Relaxed surfaces of LiMn31Si8B12 (Pm)

Miller indices refer to the conventional cell with roughly a = 15.2 Å, b = 6.0 Å, c = 6.2 Å, beta = 90.1°. A slab's termination, or an adsorbate's site, needn't be the most stable one. Unless it was free, the lattice is the bulk crystal's, which may come from another functional.

A (001) slab (24 B, 2 Li, 62 Mn and 16 Si atoms, net moment 71.3 μB), relaxed in RPBE with the first 72 atoms held:
104
Lattice="5.826 0 0 0 15.1798 0 0 0 25.7906" pbc="T T F"
Li 0 14.928 5.636
Mn 0 8.081 5.921
Mn 2.913 8.07 5.931
Mn 2.913 14.711 5.987
Mn 2.913 3.747 6.236
Mn 0 3.754 6.414
Mn 1.458 10.094 6.696
Mn 4.368 10.094 6.696
Mn 1.492 12.667 6.691
Mn 4.334 12.667 6.691
Mn 1.463 5.922 6.985
Mn 4.363 5.922 6.985
Mn 1.486 1.652 7.054
Mn 4.34 1.652 7.054
B 1.435 14.745 7.535
B 4.391 14.745 7.535
B 1.456 8.014 7.557
B 4.37 8.014 7.557
B 0 11.409 7.59
B 2.913 11.367 7.605
B 0 0.475 7.968
B 1.511 3.797 7.972
B 4.315 3.797 7.972
B 0 7.097 7.996
B 2.913 7.112 8.019
B 2.913 0.446 8.054
Mn 0 9.224 8.597
Mn 2.913 9.23 8.63
Mn 2.913 13.535 8.63
Mn 0 13.558 8.63
Mn 0 2.536 8.773
Mn 2.913 2.5 8.823
Mn 0 5.046 8.767
Mn 2.913 5.083 8.794
Mn 1.45 11.367 9.036
Mn 4.376 11.367 9.036
Mn 1.431 0.461 9.671
Mn 4.395 0.461 9.671
Mn 1.453 7.14 9.666
Mn 4.374 7.14 9.666
Mn 1.464 3.808 10.466
Mn 4.363 3.808 10.466
Si 1.434 9.452 10.618
Si 4.392 9.452 10.618
Si 1.467 13.298 10.614
Si 4.36 13.298 10.614
Si 0 1.906 11.092
Si 2.913 1.851 11.127
Si 0 5.743 11.096
Si 2.913 5.724 11.106
Mn 2.913 11.348 11.213
Mn 0 11.403 11.247
Li 0 14.743 12.044
Mn 0 8.045 12.056
Mn 2.913 8.055 12.051
Mn 2.913 14.73 12.074
Mn 0 3.81 12.694
Mn 2.913 3.783 12.662
Mn 1.438 10.087 12.944
Mn 4.388 10.087 12.944
Mn 1.514 12.678 12.941
Mn 4.312 12.678 12.941
Mn 1.433 1.607 13.076
Mn 4.393 1.607 13.076
Mn 1.469 5.962 13.066
Mn 4.357 5.962 13.066
B 1.456 8.048 13.691
B 4.37 8.048 13.691
B 0 11.445 13.686
B 2.913 11.375 13.706
B 1.469 14.715 13.732
B 4.357 14.715 13.732
B 0 0.447 14.164
B 2.913 0.46 14.201
B 1.476 3.759 14.2
B 4.35 3.759 14.2
B 0 7.125 14.155
B 2.913 7.146 14.161
Mn 0 9.242 14.838
Mn 2.913 9.259 14.836
Mn 0 13.553 14.771
Mn 0 5.079 14.918
Mn 2.913 5.099 14.926
Mn 2.913 13.54 14.887
Mn 0 2.501 14.958
Mn 2.913 2.49 14.98
Mn 1.438 11.339 15.156
Mn 4.389 11.339 15.156
Mn 1.461 7.157 15.701
Mn 4.365 7.157 15.701
Mn 1.444 0.404 15.815
Mn 4.382 0.404 15.815
Mn 1.459 3.835 16.72
Mn 4.367 3.835 16.72
Si 1.368 13.261 16.824
Si 4.458 13.261 16.824
Si 1.461 9.3 16.863
Si 4.365 9.3 16.863
Si 0 5.895 17.172
Si 2.913 5.89 17.186
Mn 0 11.241 17.248
Mn 2.913 11.306 17.163
Si 0 1.82 17.273
Si 2.913 1.811 17.278

A (001) slab with N added as an adsorbate (24 B, 2 Li, 62 Mn, 1 N and 16 Si atoms, net moment 72.2 μB), relaxed in RPBE with the first 68 atoms held:
105
Lattice="5.826 0 0 0 15.1798 0 0 0 25.7906" pbc="T T F"
Si 0 1.823 6.03
Si 2.913 1.813 6.019
Mn 0 11.254 6.037
Si 0 5.896 6.11
Si 2.913 5.897 6.092
Mn 2.913 11.318 6.125
Si 1.464 9.311 6.424
Si 4.362 9.311 6.424
Si 1.371 13.273 6.465
Si 4.455 13.273 6.465
Mn 1.459 3.837 6.567
Mn 4.367 3.837 6.567
Mn 1.447 0.413 7.482
Mn 4.379 0.413 7.482
Mn 1.458 7.168 7.576
Mn 4.368 7.168 7.576
Mn 1.439 11.344 8.133
Mn 4.387 11.344 8.133
Mn 0 2.515 8.344
Mn 2.913 2.5 8.318
Mn 0 5.083 8.366
Mn 2.913 5.107 8.35
Mn 0 9.246 8.448
Mn 2.913 13.545 8.405
Mn 2.913 9.261 8.454
Mn 0 13.554 8.518
B 0 0.443 9.127
B 2.913 0.463 9.098
B 1.489 3.79 9.106
B 4.337 3.79 9.106
B 0 7.125 9.12
B 2.913 7.136 9.103
B 1.456 8.048 9.599
B 4.37 8.048 9.599
B 0 11.445 9.604
B 2.913 11.375 9.584
B 1.469 14.715 9.559
B 4.357 14.715 9.559
Mn 1.433 1.607 10.214
Mn 4.393 1.607 10.214
Mn 1.469 5.962 10.225
Mn 4.357 5.962 10.225
Mn 1.438 10.087 10.347
Mn 4.388 10.087 10.347
Mn 1.514 12.678 10.349
Mn 4.312 12.678 10.349
Mn 0 3.81 10.597
Mn 2.913 3.783 10.628
Mn 0 8.045 11.235
Mn 2.913 8.055 11.239
Li 0 14.743 11.247
Mn 2.913 14.73 11.216
Mn 0 11.403 12.044
Mn 2.913 11.348 12.078
Si 0 1.906 12.198
Si 2.913 1.851 12.164
Si 0 5.743 12.194
Si 2.913 5.724 12.185
Si 1.434 9.452 12.673
Si 4.392 9.452 12.673
Si 1.467 13.298 12.676
Si 4.36 13.298 12.676
Mn 1.464 3.808 12.824
Mn 4.363 3.808 12.824
Mn 1.431 0.461 13.62
Mn 4.395 0.461 13.62
Mn 1.453 7.14 13.625
Mn 4.374 7.14 13.625
Mn 1.452 11.385 14.225
Mn 4.367 11.377 14.223
Mn 2.917 2.501 14.468
Mn 5.82 2.539 14.518
Mn 5.81 5.048 14.522
Mn 2.929 5.082 14.496
Mn 2.917 9.241 14.637
Mn 5.82 9.237 14.675
Mn 0.009 13.548 14.66
Mn 2.902 13.534 14.652
B 2.915 0.447 15.232
B 5.822 0.473 15.317
B 1.51 3.797 15.3
B 4.314 3.793 15.335
B 2.922 7.115 15.255
B 5.816 7.101 15.279
B 1.455 8.026 15.63
B 4.371 8.016 15.731
B 0.007 11.398 15.671
B 2.897 11.355 15.663
B 1.435 14.753 15.74
B 4.391 14.735 15.752
Mn 4.339 1.647 16.242
Mn 1.484 1.653 16.232
Mn 1.463 5.93 16.288
Mn 4.362 5.939 16.333
Mn 1.444 10.115 16.643
Mn 4.372 10.081 16.56
Mn 1.493 12.647 16.619
Mn 4.327 12.653 16.578
Mn 0.009 3.759 16.875
Mn 2.899 3.75 17.058
Mn 0.051 8.083 17.324
Mn 2.852 8.076 17.292
Mn 2.906 14.698 17.286
Li 0 14.913 17.642
N 1.467 8.985 18.081

A (001) slab with N added as an adsorbate (24 B, 2 Li, 62 Mn, 1 N and 16 Si atoms, net moment 73.4 μB), relaxed in RPBE with the first 68 atoms held:
105
Lattice="5.826 0 0 0 15.1798 0 0 0 25.7906" pbc="T T F"
Si 0 1.823 6.03
Si 2.913 1.813 6.019
Mn 0 11.254 6.037
Si 0 5.896 6.11
Si 2.913 5.897 6.092
Mn 2.913 11.318 6.125
Si 1.464 9.311 6.424
Si 4.362 9.311 6.424
Si 1.371 13.273 6.465
Si 4.455 13.273 6.465
Mn 1.459 3.837 6.567
Mn 4.367 3.837 6.567
Mn 1.447 0.413 7.482
Mn 4.379 0.413 7.482
Mn 1.458 7.168 7.576
Mn 4.368 7.168 7.576
Mn 1.439 11.344 8.133
Mn 4.387 11.344 8.133
Mn 0 2.515 8.344
Mn 2.913 2.5 8.318
Mn 0 5.083 8.366
Mn 2.913 5.107 8.35
Mn 0 9.246 8.448
Mn 2.913 13.545 8.405
Mn 2.913 9.261 8.454
Mn 0 13.554 8.518
B 0 0.443 9.127
B 2.913 0.463 9.098
B 1.489 3.79 9.106
B 4.337 3.79 9.106
B 0 7.125 9.12
B 2.913 7.136 9.103
B 1.456 8.048 9.599
B 4.37 8.048 9.599
B 0 11.445 9.604
B 2.913 11.375 9.584
B 1.469 14.715 9.559
B 4.357 14.715 9.559
Mn 1.433 1.607 10.214
Mn 4.393 1.607 10.214
Mn 1.469 5.962 10.225
Mn 4.357 5.962 10.225
Mn 1.438 10.087 10.347
Mn 4.388 10.087 10.347
Mn 1.514 12.678 10.349
Mn 4.312 12.678 10.349
Mn 0 3.81 10.597
Mn 2.913 3.783 10.628
Mn 0 8.045 11.235
Mn 2.913 8.055 11.239
Li 0 14.743 11.247
Mn 2.913 14.73 11.216
Mn 0 11.403 12.044
Mn 2.913 11.348 12.078
Si 0 1.906 12.198
Si 2.913 1.851 12.164
Si 0 5.743 12.194
Si 2.913 5.724 12.185
Si 1.434 9.452 12.673
Si 4.392 9.452 12.673
Si 1.467 13.298 12.676
Si 4.36 13.298 12.676
Mn 1.464 3.808 12.824
Mn 4.363 3.808 12.824
Mn 1.431 0.461 13.62
Mn 4.395 0.461 13.62
Mn 1.453 7.14 13.625
Mn 4.374 7.14 13.625
Mn 1.416 11.383 14.238
Mn 4.41 11.383 14.238
Mn 0 2.541 14.514
Mn 2.913 2.513 14.464
Mn 0 5.05 14.519
Mn 2.913 5.089 14.494
Mn 2.913 9.234 14.645
Mn 2.913 13.546 14.612
Mn 0 9.224 14.675
Mn 0 13.537 14.72
B 2.913 0.472 15.22
B 0 0.464 15.32
B 1.512 3.801 15.313
B 4.314 3.801 15.313
B 0 7.1 15.286
B 2.913 7.119 15.267
B 2.913 11.31 15.598
B 1.454 8.019 15.722
B 4.372 8.019 15.722
B 0 11.512 15.75
B 1.447 14.743 15.753
B 4.379 14.743 15.753
Mn 1.468 1.663 16.246
Mn 4.358 1.663 16.246
Mn 1.462 5.927 16.303
Mn 4.364 5.927 16.302
Mn 1.435 10.109 16.57
Mn 4.391 10.109 16.57
Mn 1.646 12.629 16.599
Mn 4.18 12.629 16.599
Mn 0 3.76 16.867
Mn 2.913 3.752 17.058
Mn 2.913 14.812 17.249
Mn 2.913 8.096 17.336
Mn 0 8.091 17.357
Li 0 14.829 17.588
N 2.914 13.1 17.855

A (001) slab (24 B, 2 Li, 62 Mn and 16 Si atoms, net moment 71.1 μB), relaxed in RPBE with the first 68 atoms held:
104
Lattice="5.826 0 0 0 15.1798 0 0 0 25.7906" pbc="T T F"
Si 0 1.823 6.03
Si 2.913 1.813 6.019
Mn 0 11.254 6.037
Si 0 5.896 6.11
Si 2.913 5.897 6.092
Mn 2.913 11.318 6.125
Si 1.464 9.311 6.424
Si 4.362 9.311 6.424
Si 1.371 13.273 6.465
Si 4.455 13.273 6.465
Mn 1.459 3.837 6.567
Mn 4.367 3.837 6.567
Mn 1.447 0.413 7.482
Mn 4.379 0.413 7.482
Mn 1.458 7.168 7.576
Mn 4.368 7.168 7.576
Mn 1.439 11.344 8.133
Mn 4.387 11.344 8.133
Mn 0 2.515 8.344
Mn 2.913 2.5 8.318
Mn 0 5.083 8.366
Mn 2.913 5.107 8.35
Mn 0 9.246 8.448
Mn 2.913 13.545 8.405
Mn 2.913 9.261 8.454
Mn 0 13.554 8.518
B 0 0.443 9.127
B 2.913 0.463 9.098
B 1.489 3.79 9.106
B 4.337 3.79 9.106
B 0 7.125 9.12
B 2.913 7.136 9.103
B 1.456 8.048 9.599
B 4.37 8.048 9.599
B 0 11.445 9.604
B 2.913 11.375 9.584
B 1.469 14.715 9.559
B 4.357 14.715 9.559
Mn 1.433 1.607 10.214
Mn 4.393 1.607 10.214
Mn 1.469 5.962 10.225
Mn 4.357 5.962 10.225
Mn 1.438 10.087 10.347
Mn 4.388 10.087 10.347
Mn 1.514 12.678 10.349
Mn 4.312 12.678 10.349
Mn 0 3.81 10.597
Mn 2.913 3.783 10.628
Mn 0 8.045 11.235
Mn 2.913 8.055 11.239
Li 0 14.743 11.247
Mn 2.913 14.73 11.216
Mn 0 11.403 12.044
Mn 2.913 11.348 12.078
Si 0 1.906 12.198
Si 2.913 1.851 12.164
Si 0 5.743 12.194
Si 2.913 5.724 12.185
Si 1.434 9.452 12.673
Si 4.392 9.452 12.673
Si 1.467 13.298 12.676
Si 4.36 13.298 12.676
Mn 1.464 3.808 12.824
Mn 4.363 3.808 12.824
Mn 1.431 0.461 13.62
Mn 4.395 0.461 13.62
Mn 1.453 7.14 13.625
Mn 4.374 7.14 13.625
Mn 1.456 11.376 14.228
Mn 4.37 11.375 14.228
Mn 0 2.538 14.515
Mn 2.913 2.503 14.466
Mn 0 5.048 14.523
Mn 2.913 5.086 14.496
Mn 0 9.229 14.688
Mn 2.913 9.233 14.656
Mn 2.913 13.538 14.659
Mn 0 13.56 14.66
B 2.913 0.45 15.235
B 0 0.478 15.32
B 1.51 3.798 15.315
B 4.316 3.798 15.315
B 0 7.101 15.292
B 2.913 7.116 15.27
B 1.455 8.019 15.729
B 4.371 8.019 15.729
B 0 11.412 15.675
B 2.913 11.374 15.667
B 1.435 14.748 15.753
B 4.391 14.748 15.753
Mn 1.486 1.655 16.233
Mn 4.34 1.655 16.232
Mn 1.463 5.925 16.306
Mn 4.363 5.925 16.306
Mn 1.459 10.103 16.582
Mn 4.368 10.104 16.582
Mn 1.49 12.667 16.589
Mn 4.336 12.667 16.588
Mn 0 3.754 16.873
Mn 2.913 3.75 17.047
Mn 2.913 14.707 17.302
Mn 0 8.093 17.363
Mn 2.913 8.08 17.353
Li 0 14.924 17.657
